Relaxed crystal structures

RbPbAsO4 (P21/m), relaxed in r2SCAN+rVV10:
{"group": "P2_1/m", "cell": {"a": 5.768, "b": 5.884, "c": 8.145, "beta": 116.15}, "sites": [["Rb", "2e", 0.1168, 0.25, 0.4182], ["Pb", "2e", 0.3371, 0.25, 0.0386], ["As", "2e", 0.742, 0.25, 0.7873], ["O", "2e", 0.9548, 0.25, 0.6989], ["O", "2e", 0.9219, 0.25, 0.0215], ["O", "4f", 0.4482, 0.5152, 0.2719]]}

RbPbAsO4 (Pnma), relaxed in r2SCAN+rVV10:
{"group": "Pnma", "cell": {"a": 7.748, "b": 5.934, "c": 10.258}, "sites": [["Rb", "4c", 0.6396, 0.25, 0.414], ["Pb", "4c", 0.968, 0.25, 0.6941], ["As", "4c", 0.2001, 0.25, 0.4286], ["O", "4c", -0.0147, 0.25, 0.4581], ["O", "4c", 0.3113, 0.25, 0.5698], ["O", "8d", 0.2537, 0.0182, 0.3391]]}

Pb6WO6(BO3)2 (Cmcm), relaxed in r2SCAN+rVV10:
{"group": "Cmcm", "cell": {"a": 18.39, "b": 6.278, "c": 11.723}, "sites": [["Pb", "8g", 0.2075, 0.2013, 0.25], ["Pb", "16h", 0.1042, 0.2618, 0.5915], ["W", "4c", 0, 0.2274, 0.25], ["B", "8e", 0.2467, 0, 0], ["O", "8e", 0.171, 0, 0], ["O", "8f", 0, 0.0656, 0.1254], ["O", "8g", 0.0777, 0.3992, 0.25], ["O", "8g", 0.1455, 0.8747, 0.25], ["O", "16h", 0.2164, 0.443, 0.5972]]}

Pb2YSbO6 (C2/c), relaxed in r2SCAN+rVV10:
{"group": "C2/c", "cell": {"a": 10.172, "b": 5.82, "c": 10.17, "beta": 108.45}, "sites": [["Pb", "8f", 0.1316, 0.2193, 0.6261], ["Y", "4e", 0, 0.2511, 0.25], ["Sb", "4c", 0.25, 0.25, 0], ["O", "8f", 0.0993, 0.2032, 0.0839], ["O", "8f", 0.1496, 0.0373, 0.849], ["O", "8f", 0.1574, 0.4826, 0.3857]]}
